Relaxed structures: AuCu on amorphous ZrO2

The learned potential PET-MAD made the oxide and the electrode by melting and quenching. DFT then relaxed the atoms toward forces of 0.1 eV/Å.

A periodic stack of oxide and electrode (Au42Cu42O84Zr42), relaxed in r2SCAN:
210
Lattice="10.5 0 0 0 10.5 0 0 0 26.8935" pbc="T T T"
Zr 3.138 2.602 0.104
Zr 0.814 6.039 0.275
O 7.77 7.7 0.74
Zr 9.134 9.405 0.652
Zr 9.782 2.42 0.824
Zr 6.504 1.122 0.993
O 0.232 4.29 1.054
O 10.494 0.448 1.244
O 3.251 0.475 1.192
O 4.971 2.776 1.209
O 10.475 7.81 1.151
O 4.747 8.143 1.242
O 7.716 2.874 1.385
Zr 6.469 4.498 1.815
O 4.58 5.636 1.845
O 7.429 9.932 1.754
O 2.32 2.68 2.029
O 1.853 6.104 2.128
O 2.319 8.789 2.258
Zr 6.836 8.034 2.443
Zr 1.665 0.237 2.468
O 7.35 6.002 2.823
Zr 3.607 7.225 2.794
O 10.129 2.615 2.896
O 5.693 0.992 2.979
Zr 1.09 4.177 3.086
Zr 0.543 7.65 3.168
Zr 4.128 2.481 3.271
O 10.229 5.763 3.492
O 8.623 8.147 3.474
O 5.75 3.837 3.647
O 0.319 9.669 3.643
O 5.269 7.822 3.882
O 8.389 0.716 4.064
O 2.714 0.987 4.05
O 2.972 4.094 4.059
O 2.234 7.245 4.393
Zr 8.607 6.29 4.616
Zr 9.322 2.474 4.826
Zr 6.421 0.69 4.884
O 0.639 3.594 5.031
O 8.341 4.328 4.96
Zr 9.392 9.737 5.122
O 4.754 2.083 5.262
O 10.202 7.67 5.414
Zr 6.249 4.026 5.602
O 6.771 6.282 5.615
O 7.368 9.346 5.571
O 4.883 9.97 5.648
O 7.327 2.251 5.809
O 10.118 0.967 5.931
Zr 3.162 0.538 6
Zr 5.683 8.029 5.962
Zr 2.514 3.953 6.071
O 1.887 9.574 6.238
Zr 1.847 7.568 6.342
O 4.479 4.59 6.378
O 3.891 7.461 6.557
O 2.299 2.14 6.903
O 1.736 5.566 6.937
Cu 0.378 1.696 7.65
Cu 4.565 5.938 7.837
Cu 8.495 1.87 8.503
Au 7.165 9.896 8.494
Au 9.95 9.888 8.569
Au 5.935 1.824 8.678
Au 9.784 4.143 8.669
Au 6.993 4.356 8.706
Au 6.842 7.125 8.741
Au 4.487 9.98 8.835
Cu 2.036 5.297 8.914
Au 9.602 7.098 8.856
Au 1.663 7.851 9.342
Au 1.97 0.085 9.524
Au 4.277 3.978 9.461
Au 4.296 7.405 9.927
Au 0 1.83 10.182
Cu 4.018 1.56 10.536
Cu 2.078 3.392 10.649
Au 8.51 9.339 10.822
Au 0.352 5.551 10.892
Cu 6.388 2.912 11.01
Cu 8.231 6.833 11.155
Cu 3.183 5.5 11.312
Au 6.228 0.329 11.485
Au 5.891 5.397 11.594
Au 3.667 9.697 11.655
Cu 1.967 1.371 12.037
Au 8.516 1.8 12.091
Au 6.081 8.074 12.121
Cu 4.204 3.249 12.205
Au 8.518 4.558 12.186
Cu 10.408 10.482 12.182
Cu 0.271 3.277 12.324
Au 10.276 7.85 12.563
Cu 3.608 7.499 12.916
Au 1.585 5.775 13.344
Cu 8.202 9.365 13.295
Cu 6.206 2.087 13.384
Cu 3.913 1.081 13.513
Cu 2.326 3.269 13.722
Cu 4.128 5.235 13.7
Cu 7.986 6.807 13.703
Au 1.835 9.613 13.688
Au 6.609 4.518 14.219
Au 5.829 9.92 14.255
Au 0.394 1.568 14.355
Au 10.173 4.228 14.679
Au 8.134 1.039 14.769
Cu 4.59 3.076 14.855
Cu 10.035 9.625 14.915
Au 5.511 7.151 14.99
Au 10.295 6.997 15.284
Au 2.678 7.419 15.365
Cu 3.593 9.812 15.524
Cu 2.771 1.685 15.644
Au 2.843 4.638 15.942
Au 7.896 8.529 15.877
Cu 8.006 5.886 16.029
Cu 5.278 1.058 16.148
Au 8.134 3.275 16.373
Cu 1.255 10.451 16.358
Cu 5.787 4.548 16.637
Cu 9.84 1.409 16.833
Cu 5.591 9.197 16.872
Cu 7.438 0.405 17.134
Cu 10.144 4.826 17.18
Au 1.437 2.867 17.623
Au 4.203 2.761 17.697
Cu 9.509 9.687 17.665
Cu 3.228 0.248 17.763
Au 1.618 6.285 17.837
Au 6.202 6.78 17.807
Au 9.462 7.148 18.161
Cu 6.715 2.528 18.285
Cu 4.01 5.338 18.268
Cu 7.95 4.92 18.388
Au 3.837 8.066 18.378
Au 1.317 8.956 18.41
Cu 5.513 0.368 18.631
Cu 9.62 2.963 18.758
Cu 7.394 8.978 18.761
Cu 0.608 0.831 18.959
Cu 8.536 0.777 19.221
O 6.367 3.275 20.027
O 4.344 5.404 20.262
O 8.071 5.391 20.398
O 5.214 0.42 20.522
Zr 6.244 6.445 20.641
O 6.836 8.373 20.64
O 3.142 2.231 20.691
Zr 10.166 5.666 20.73
O 1.592 4.913 20.795
O 9.983 3.471 20.85
O 0.808 7.318 20.925
O 7.962 1.373 21.003
Zr 4.686 3.481 21.068
O 1.131 0.773 21.162
Zr 2.847 6.68 21.212
Zr 0.5 9.32 21.22
Zr 7.93 3.377 21.345
O 2.655 8.934 21.444
Zr 3.428 0.258 21.489
Zr 6.869 10.262 21.525
Zr 1.473 3.021 21.665
O 9.033 9.425 21.701
O 4.822 7.192 21.954
O 6.236 4.768 22.133
O 3.251 4.115 22.468
O 9.73 5.701 22.643
O 5.462 2.418 22.766
O 5.125 10.022 22.909
O 2.559 6.649 23.204
O 2.848 1.093 23.26
O 8.325 3.214 23.347
O 0.506 8.868 23.329
O 7.482 0.258 23.584
O 0.988 3.455 23.642
Zr 5.2 8.023 23.743
Zr 8.966 9.327 23.734
O 7.275 8.021 23.786
Zr 5.957 4.141 24.098
O 9.968 0.613 24.334
Zr 2.679 4.694 24.306
Zr 4.895 1.167 24.4
Zr 9.622 4.772 24.431
O 7.559 5.32 24.521
O 4.615 5.669 24.559
Zr 1.787 7.933 24.626
O 3.586 8.895 24.626
Zr 1.429 0.891 24.832
Zr 8.312 1.762 24.802
O 4.023 3.141 24.94
O 1.049 5.893 25.035
O 6.407 2.379 25.257
O 3.357 0.913 25.714
O 5.591 7.665 25.749
O 9.038 8.674 25.67
O 9.364 3.193 25.782
Zr 7.61 6.969 25.764
O 1.503 9.656 25.842
O 9.416 5.989 26.115
O 5.514 0.076 26.404
O 1.212 2.158 26.366
O 2.659 7.382 26.529
O 2.854 4.706 26.564
O 8.373 0.862 26.739
Zr 4.469 6.212 26.758
Zr 3.661 9.472 26.796
O 6.357 5.365 26.852

A periodic stack of oxide and electrode (Au42Cu42O84Zr42), relaxed in r2SCAN:
210
Lattice="10.5 0 0 0 10.5 0 0 0 27.4516" pbc="T T T"
Zr 2.224 2.999 0.219
Zr 6.812 5.617 0.292
O 6.109 9.581 0.296
Zr 7.307 0.875 0.424
O 3.156 1.148 0.563
Zr 9.499 3.213 0.597
O 0.752 4.489 0.869
O 2.843 6.299 1.291
O 0.163 7.126 1.372
Zr 9.139 8.684 1.417
O 0.381 2.012 1.494
O 8.701 5.018 1.467
O 7.867 2.607 1.648
Zr 2.085 8.343 1.711
O 5.813 1.059 1.995
O 3.431 3.264 1.999
O 5.914 4.959 2.003
O 0.457 9.572 2.069
O 8.481 0.05 2.227
O 3.525 9.696 2.439
Zr 3.898 1.301 2.564
O 8.029 7.644 2.641
Zr 3.8 5.148 2.734
Zr 0.154 5.556 2.735
Zr 0.045 0.803 3.088
Zr 7.479 4.181 3.099
O 1.988 1.286 3.613
O 2.373 7.69 3.591
O 1.841 4.883 3.706
O 4.746 6.713 3.704
O 6.076 9.44 3.699
Zr 7.151 0.732 3.759
O 6.325 2.792 3.921
O 9.391 4.51 3.934
O 9.033 1.794 4.09
Zr 4.237 8.727 4.198
O 10.401 6.912 4.299
Zr 7.287 7.945 4.481
O 4.348 0.882 4.602
O 4.186 4.206 4.645
O 7.161 5.706 4.666
O 8.322 9.687 4.79
O 0.393 10.38 5.097
Zr 1.587 7.302 5.491
Zr 2.302 0.735 5.564
O 2.87 9.224 5.612
Zr 5.358 2.54 5.744
Zr 2.139 4.106 5.673
Zr 9.197 5.632 5.734
Zr 5.135 5.878 5.681
O 5.568 7.859 5.733
O 7.058 1.427 5.826
O 0.79 2.548 5.77
Zr 9.23 2.146 6.104
O 3.133 6.109 6.084
O 0.672 5.43 6.235
O 8.486 7.505 6.199
O 3.309 2.461 6.376
Zr 9.562 9.396 6.351
O 8.691 3.949 6.68
O 5.78 4.259 6.749
O 0.587 8.207 6.969
O 9.266 0.575 7.32
Au 5.479 0.176 8.256
Cu 3.627 2.183 8.333
Au 1.883 0.262 8.53
Cu 6.614 4.631 8.462
Cu 3.674 8.885 8.736
Au 1.872 4.008 8.936
Cu 0.918 8.278 8.886
Au 5.412 6.78 9.261
Au 0.15 2.048 9.602
Cu 4.222 4.499 9.596
Au 10.415 5.841 9.582
Au 5.802 2.48 9.705
Au 7.252 8.795 9.687
Au 2.676 6.66 9.865
Au 7.974 0.9 9.951
Au 8.491 3.781 10.025
Cu 3.878 0.661 10.242
Cu 7.833 6.29 10.155
Au 10.042 9.775 10.676
Cu 2.19 9.367 10.767
Cu 6.217 4.599 11.13
Au 4.724 8.728 11.13
Cu 0.597 7.572 11.409
Cu 0.749 3.82 11.515
Cu 4.186 2.777 11.806
Cu 8.465 7.954 11.906
Au 1.961 1.351 11.986
Cu 9.509 5.68 11.951
Au 9.491 1.92 12.117
Au 3.875 5.337 12.112
Cu 6.79 9.853 12.163
Cu 6.234 6.828 12.371
Au 6.653 1.953 12.478
Cu 4.423 0.311 12.611
Cu 2.784 7.805 12.622
Cu 0.976 9.518 12.964
Au 1.331 5.819 13.238
Au 8.995 10.106 13.538
Cu 2.263 3.414 13.629
Au 6.046 4.408 13.707
Cu 8.12 6.089 13.824
Cu 9.971 7.712 13.82
Au 10.008 3.942 13.945
Cu 7.288 8.355 14.148
Au 4.756 8.639 14.067
Cu 0.452 1.47 14.322
Au 4.436 2.151 14.402
Cu 3.697 6.296 14.52
Au 2.623 0.017 14.624
Cu 6.377 0.213 14.639
Au 8.365 1.919 14.89
Cu 1.68 7.764 14.962
Cu 6.075 6.457 15.235
Cu 10.182 6.01 15.544
Cu 0.273 9.661 15.464
Cu 4.383 4.302 15.864
Au 7.958 4.528 15.871
Cu 8.241 7.314 16.119
Au 2.182 2.48 16.179
Cu 8.378 9.848 16.164
Au 2.018 5.317 16.291
Cu 3.46 8.775 16.315
Au 6.179 2.453 16.526
Au 6.094 8.739 16.646
Cu 10.384 3.783 16.68
Cu 4.367 6.572 16.875
Au 10.144 1.149 16.986
Au 4.264 0.66 17.119
Au 10.347 7.933 17.422
Cu 6.097 4.736 17.674
Au 1.754 10.055 17.85
Au 7.162 0.413 18.274
Au 8.405 5.838 18.38
Au 2.412 7.366 18.37
Au 8.291 2.964 18.505
Cu 7.961 8.441 18.548
Cu 0.506 5.469 18.562
Cu 4.381 9.1 18.655
Au 3.692 4.908 18.757
Au 5.802 6.906 18.998
Au 3.105 2.289 19.126
Cu 5.716 2.693 19.14
Au 0.481 2.86 19.133
Cu 9.616 0.551 19.462
O 8.066 8.476 20.507
O 4.497 9.652 20.492
O 0.525 5.913 20.567
O 5.713 2.952 21.085
O 1.557 8.352 21.089
O 8.725 3.265 21.248
Zr 2.444 6.403 21.15
Zr 9.947 8.024 21.152
O 9.856 10.232 21.189
Zr 6.272 9.017 21.323
Zr 10.058 4.543 21.869
Zr 3.012 9.567 21.917
Zr 3.928 2.836 21.966
O 8.982 6.296 21.978
O 3.046 4.654 22.055
O 7.105 0.149 22.22
O 3.715 7.515 22.234
O 2.841 1.143 22.277
Zr 7.188 3.061 22.543
O 6.477 7.465 22.605
O 4.857 9.59 23.039
Zr 9.067 10.467 23.031
O 1.291 6.314 23.066
O 9.877 8.572 23.122
O 0.662 3.559 23.377
O 5.435 2.202 23.542
O 8.765 4.25 23.605
O 6.309 4.607 23.581
Zr 7.903 6.169 23.716
O 1.838 9.668 23.663
O 8.013 1.774 23.932
Zr 4.87 7.597 24.012
O 10.451 1.013 24.099
O 3.247 3.051 24.07
Zr 2.134 4.779 24.122
Zr 6.041 0.349 24.26
Zr 2.027 1.229 24.268
Zr 0.967 7.929 24.493
O 7.729 9.691 24.61
O 4.145 5.571 24.733
Zr 9.608 2.763 24.924
O 9.484 6.669 24.905
O 3.025 7.723 25.009
Zr 5.117 3.759 25.123
O 6.636 6.939 25.084
O 3.524 0.578 25.331
O 5.309 9.129 25.412
O 1.508 5.738 25.815
O 1.18 2.507 25.925
O 5.973 1.175 26.228
O 9.512 4.352 26.288
Zr 7.165 8.588 26.255
O 0.503 8.114 26.394
O 6.522 4.175 26.466
O 8.788 1.904 26.67
O 3.59 4.11 26.706
Zr 3.392 6.504 26.694
Zr 10.214 6.233 26.816
Zr 4.278 10.21 26.997
O 5.293 6.758 27.268
O 8.55 9.77 27.252
O 8.262 7.142 27.378
O 3.151 8.561 27.446

A periodic stack of oxide and electrode (Au42Cu42O84Zr42), relaxed in r2SCAN:
210
Lattice="10.5 0 0 0 10.5 0 0 0 27.0933" pbc="T T T"
Zr 7.518 9.409 0.048
O 2.922 2.078 0.121
O 5.598 5.267 0.091
Zr 3.858 4.035 0.179
Zr 7.58 2.093 0.269
O 9.485 3.154 0.286
O 1.643 8.118 0.439
O 0.816 0.687 0.782
O 9.549 8.714 0.77
O 8.628 0.498 1.001
O 2.909 5.581 1.094
O 7.899 5.911 1.139
O 6.095 0.25 1.211
O 3.363 10.278 1.345
Zr 5.883 6.7 1.506
O 0.109 5.797 1.558
O 1.279 3.291 1.742
O 4.513 8.115 1.834
O 7.181 8.332 1.925
O 7.438 3.016 2.089
Zr 2.491 1.587 2.191
Zr 2.415 8.59 2.228
O 3.956 3.443 2.302
Zr 9.693 3.786 2.279
Zr 9.133 7.148 2.314
Zr 9.991 0.006 2.444
Zr 2.296 4.786 2.954
Zr 5.387 9.748 2.974
O 0.204 8.478 3.066
O 1.608 10.456 3.116
O 9.998 1.959 3.229
Zr 5.796 2.508 3.213
O 4.25 1.026 3.302
O 5.87 6.013 3.328
O 8.753 5.214 3.379
O 2.361 6.833 3.358
O 6.646 0.797 3.882
O 0.494 4.336 4.053
O 3.661 9.059 4.054
O 9.022 10.101 4.18
O 2.286 2.272 4.283
O 8.721 7.38 4.457
O 6.336 8.885 4.632
O 5.861 3.406 4.913
O 3.095 4.923 4.891
Zr 2.673 0.128 5.033
Zr 6.5 6.889 4.961
Zr 9.55 5.49 5.2
Zr 0.365 2.455 5.266
Zr 2.775 7.068 5.298
Zr 10.358 8.798 5.268
Zr 7.525 10.339 5.533
O 0.647 0.486 5.572
O 0.567 6.754 5.634
O 1.902 8.851 5.836
O 9.18 3.549 5.914
O 4.7 6.982 5.873
Zr 3.483 3.216 6.032
O 3.909 1.157 6.222
O 7.578 5.601 6.155
O 7.365 1.527 6.568
Zr 7.085 3.455 6.613
O 8.941 9.226 6.621
O 1.637 3.145 6.659
O 5.058 3.652 7.299
Cu 5.098 7.988 7.543
Cu 4.881 0.204 7.676
Cu 7.218 6.694 7.893
Cu 4.978 5.376 8.278
Cu 9.545 9.063 8.489
Cu 6.767 9.214 8.702
Au 3.201 7.039 9.08
Au 1.672 9.243 9.129
Cu 4.764 3.042 9.269
Au 2.398 4.444 9.328
Cu 10 4.233 9.415
Au 7.329 4.55 9.379
Au 0.386 6.66 9.388
Au 10.438 0.823 9.461
Au 3.095 1.024 9.545
Cu 4.416 9.271 9.601
Cu 8.368 2.256 9.821
Cu 5.727 7.118 9.84
Au 6.09 0.932 9.956
Au 8.298 7.482 10.116
Cu 8.348 10.174 10.505
Cu 1.051 2.727 10.681
Cu 4.596 5.077 10.735
Cu 10.393 8.825 10.959
Cu 6.283 3.215 11.43
Cu 0.973 5.048 11.498
Au 3.575 2.803 11.619
Au 6.249 9.091 11.656
Au 1.956 7.417 11.816
Au 9.306 3.611 11.857
Au 1.502 0.544 11.966
Au 6.729 5.867 11.989
Cu 3.631 9.569 12.018
Cu 7.881 1.437 12.212
Cu 4.551 7.254 12.222
Au 9.506 6.491 12.466
Au 5.436 1.103 12.865
Au 3.201 5.155 12.976
Au 9.601 10.141 13.007
Au 1.245 3.083 13.392
Au 7.435 3.934 13.814
Cu 3.179 0.867 13.941
Cu 7.245 9.96 13.902
Cu 0.941 5.788 14.049
Au 1.784 9.041 14.023
Cu 9.38 2.183 14.11
Au 7.407 7.421 14.258
Au 4.695 9.139 14.419
Cu 10.01 7.977 14.535
Au 4.885 3.356 14.646
Cu 0.823 0.836 14.768
Au 4.939 6.352 14.754
Cu 7.052 1.654 14.953
Cu 9.13 5.533 15.052
Cu 0.48 3.961 15.796
Au 9.073 0.172 15.86
Cu 4.887 0.92 15.906
Au 2.6 2.388 15.936
Au 2.727 5.176 15.955
Cu 2.873 7.76 15.965
Cu 2.732 10.284 16.277
Au 6.774 5.042 16.414
Cu 0.518 6.453 16.384
Au 6.738 9.251 16.375
Au 8.746 3.035 16.502
Cu 8.751 7.589 16.542
Au 0.553 8.952 16.918
Cu 0.677 1.096 17.261
Au 6.893 1.282 17.631
Au 4.791 3.342 17.567
Au 4.513 6.119 17.865
Au 4.463 8.867 17.939
Au 9.183 5.441 18.047
Cu 1.252 4.833 18.197
Cu 2.181 7.278 18.253
Cu 4.448 0.916 18.459
Au 6.982 7.077 18.462
Cu 2.209 10.106 18.637
Au 2.306 2.446 18.743
Cu 7.269 3.645 18.736
Cu 9.352 8.11 18.8
Au 9.362 0.248 18.942
Au 10.086 2.92 19.001
Cu 6.944 9.59 19.005
O 1.626 6.197 19.933
O 4.661 1.087 20.518
O 3.99 4.256 20.521
O 2.333 9.504 20.511
O 6.899 3.613 20.669
O 10.043 8.217 20.71
Zr 4.42 9.589 20.811
O 6.492 9.444 20.937
Zr 3.341 6.039 21.06
O 9.58 4.787 21.327
Zr 0.583 10.002 21.281
Zr 5.039 2.861 21.364
Zr 0.297 6.424 21.471
O 4.603 7.547 21.473
Zr 8.05 8.42 21.595
O 7.059 6.442 21.701
Zr 0.202 3.058 21.755
O 1.266 1.382 21.963
Zr 7.748 4.572 22.164
O 1.435 4.533 22.391
O 1.928 7.149 22.408
O 9.116 10.069 22.493
O 4.033 10.069 22.81
O 9.395 7.104 22.87
O 3.782 2.542 23.003
O 9.134 2.627 22.96
O 4.051 5.458 22.969
O 6.158 3.684 23.07
O 1.335 9.671 23.118
Zr 5.624 6.697 23.24
O 6.651 1.01 23.413
O 7.027 8.473 23.508
Zr 2.548 0.895 23.664
Zr 8.65 0.833 23.997
Zr 2.635 4.355 24.157
Zr 2.352 8.135 24.164
Zr 5.574 9.816 24.197
O 7.294 5.835 24.275
O 4.44 7.977 24.264
O 1.685 2.504 24.595
Zr 5.723 2.571 24.693
Zr 8.88 7.506 24.742
O 4.405 0.959 24.957
O 2.334 6.259 25.024
O 4.288 3.949 25.254
O 0.471 7.914 25.258
O 8.928 9.466 25.371
O 2.262 9.992 25.399
O 10.235 1.075 25.45
O 7.394 3.394 25.666
O 7.241 0.758 25.779
O 9.598 5.876 25.899
O 5.523 9.393 26.189
O 1.744 4.296 26.287
Zr 7.609 5.328 26.318
O 7.393 7.497 26.267
Zr 0.347 9.696 26.359
Zr 0.841 2.439 26.596
Zr 1.042 6.264 26.754
Zr 4.5 0.499 26.983
O 5.451 2.404 27.055

A periodic stack of oxide and electrode (Au42Cu42O84Zr42), relaxed in r2SCAN:
210
Lattice="10.5 0 0 0 10.5 0 0 0 26.8316" pbc="T T T"
Zr 6.968 8.673 0.05
Zr 3.265 9.21 0.11
O 7.752 0.042 0.241
O 5.757 3.879 0.181
Zr 7.491 5.238 0.259
O 2.156 5.663 0.262
Zr 6.654 1.879 0.447
O 8.329 3.115 0.366
Zr 4.218 5.563 0.636
O 10.159 1.271 1.045
O 8.231 7.226 1.038
O 0.215 3.774 1.31
O 10.084 9.083 1.323
O 3.78 7.59 1.371
O 2.326 10.168 1.497
O 5.146 1.337 1.784
O 3.345 4.035 1.925
O 0.229 6.666 1.914
O 6.037 9.017 1.979
O 8.032 4.785 2.202
Zr 1.466 5.065 2.212
O 5.534 5.862 2.219
O 7.523 1.768 2.396
Zr 0.67 0.073 2.487
Zr 9.143 3.003 2.532
Zr 3.872 2.357 3.017
Zr 9.189 7.85 2.967
Zr 4.913 7.663 3.105
Zr 6.529 0.158 3.211
O 2.059 1.479 3.273
O 8.404 9.763 3.369
O 10.012 1.446 3.747
O 2.591 6.086 3.654
O 7.403 7.148 3.69
O 0.283 4.044 3.796
Zr 6.812 5.08 3.822
O 0.363 9.096 3.944
O 5.373 3.571 4.117
O 4.866 0.978 4.373
O 8.29 3.686 4.431
O 3.304 8.597 4.445
O 10.178 6.624 4.507
O 5.855 9.053 4.55
O 2.914 3.227 4.84
O 5.217 6.335 4.794
Zr 1.605 7.48 4.81
Zr 1.034 2.406 4.94
Zr 9.184 0 5.215
O 7.403 1.013 5.176
Zr 3.805 4.942 5.415
Zr 9.553 4.944 5.488
Zr 5.821 2.213 5.81
O 7.602 5.663 5.756
Zr 6.906 7.587 5.804
O 8.486 8.739 5.842
Zr 4.404 9.635 5.918
O 0.457 0.759 5.982
O 2.318 6.011 6.173
O 0.242 3.61 6.392
O 4.941 3.894 6.715
O 4.874 0.876 6.895
O 5.398 8.337 6.931
Au 1.165 8.242 7.447
Cu 0.624 0.358 7.909
Cu 1.904 5.723 8.066
Au 9.768 6.405 8.099
Au 9.215 9.158 8.314
Au 8.882 1.546 8.361
Cu 0.239 3.644 8.358
Cu 4 4.086 8.456
Au 8.214 4.336 8.651
Au 2.871 9.709 8.723
Au 2.312 2.126 8.767
Cu 4.623 0.918 8.932
Au 6.944 10.145 9.206
Au 6.555 2.392 9.458
Au 7.396 7.256 9.565
Au 3.637 6.543 9.853
Au 5.862 4.915 10.048
Cu 2.158 4.339 10.134
Cu 5.002 8.794 10.088
Cu 0.125 1.644 10.318
Au 0.916 6.689 10.47
Au 0.196 9.576 10.637
Cu 4.145 2.713 10.661
Au 10.152 4.086 10.881
Cu 2.67 8.689 11.093
Cu 5.581 0.601 11.226
Au 2.499 0.73 11.224
Cu 7.189 9.114 11.595
Au 8.247 1.087 11.698
Cu 5.578 6.883 11.682
Au 9.28 7.549 11.932
Cu 4.066 4.781 12.045
Au 7.79 5.257 12.028
Au 6.06 2.944 12.451
Au 2.133 3.172 12.606
Au 4.816 9.077 12.726
Au 2.887 6.922 12.851
Au 0.189 1.024 12.975
Cu 0.886 8.876 13.043
Cu 4.136 1.133 13.093
Au 0.272 5.397 13.226
Cu 8.889 9.624 13.53
Au 8.691 3.206 13.613
Au 7.141 7.594 13.792
Au 6.511 0.55 13.99
Au 5.684 5.226 14.066
Cu 4.163 3.147 14.409
Cu 2.17 1.309 14.526
Cu 2.48 4.955 14.607
Cu 9.624 7.413 14.639
Au 2.998 9.363 14.692
Cu 0.432 3.096 14.794
Cu 8.183 5.344 14.944
Cu 1.55 7.261 15.022
Cu 4.038 6.963 15.235
Au 8.858 1.109 15.365
Cu 6.59 2.851 15.427
Cu 5.546 9.042 15.442
Cu 4.432 0.952 15.584
Au 0.277 9.595 15.586
Cu 0.071 5.413 15.777
Cu 8.137 8.971 15.867
Cu 6.31 6.738 16.135
Cu 4.468 4.751 16.329
Cu 8.944 3.518 16.438
Au 2.458 3.046 16.453
Cu 6.607 0.506 16.701
Cu 2.31 0.302 16.766
Cu 2.301 5.87 16.971
Cu 0.408 7.48 17.189
Cu 2.675 8.359 17.203
Au 8.64 6.496 17.302
Au 0.18 1.694 17.513
Au 6.782 4.53 17.559
Au 5.015 2.439 17.733
Au 6.677 8.484 17.995
Au 4.425 10.099 18.024
Au 0.407 4.448 18.057
Au 4.505 6.677 18.099
Au 8.65 10.337 18.129
Cu 7.689 2.225 18.237
Cu 0.709 9.694 18.245
Cu 3.346 4.351 18.612
Cu 2.707 1.692 18.696
O 7.314 2.127 20.245
O 0.241 9.747 20.159
O 0.045 2.777 20.386
O 7.323 5.597 20.418
O 2.631 1.144 20.548
O 5.394 10.445 20.682
Zr 7.305 0.17 20.845
O 2.531 7.699 20.818
O 10.359 6.317 20.886
O 5.024 7.682 20.878
O 4.769 4.102 20.974
Zr 6.812 3.803 21.126
Zr 0.554 1.068 21.171
O 2.283 4.503 21.192
Zr 0.59 8.143 21.262
Zr 3.804 9.458 21.432
Zr 0.239 4.471 21.474
Zr 3.715 6.066 21.457
Zr 6.874 7.097 21.504
O 8.028 8.786 21.502
Zr 3.411 2.681 21.713
O 9.122 0.889 21.989
O 8.633 3.978 22.322
O 1.91 9.613 22.379
O 1.467 2.123 22.699
O 5.455 6.07 22.783
O 4.006 1.014 22.897
O 6.312 2.957 22.945
O 6.87 0.153 22.991
O 2.841 6.596 23.248
O 10.387 8.47 23.182
O 8.039 6.855 23.275
O 4.444 8.851 23.28
O 0.439 4.878 23.44
Zr 8.132 1.893 23.548
O 3.494 3.587 23.586
Zr 8.417 9.024 23.633
Zr 8.923 5.177 24.074
Zr 1.895 8.519 24.189
Zr 5.178 0.12 24.408
Zr 2.4 1.751 24.53
Zr 5.082 7.129 24.51
O 8.959 0.244 24.588
O 9.271 3.092 24.682
Zr 5.356 3.536 24.719
O 6.557 8.687 24.716
Zr 2.122 5.297 24.805
O 7.088 4.779 24.956
O 0.83 6.809 25.031
O 2.94 10.231 24.993
O 6.675 1.745 25.161
O 4.224 5.245 25.347
O 4.266 1.907 25.433
O 3.381 7.672 25.489
O 0.69 1.157 25.554
O 1.655 3.466 25.551
O 8.922 8.442 25.737
O 9.355 5.472 26.137
O 1.06 8.972 26.118
Zr 10.363 2.873 26.37
O 5.123 9.834 26.396
Zr 9.849 10.293 26.393
O 5.963 6.766 26.479
Zr 10.351 7.267 26.809
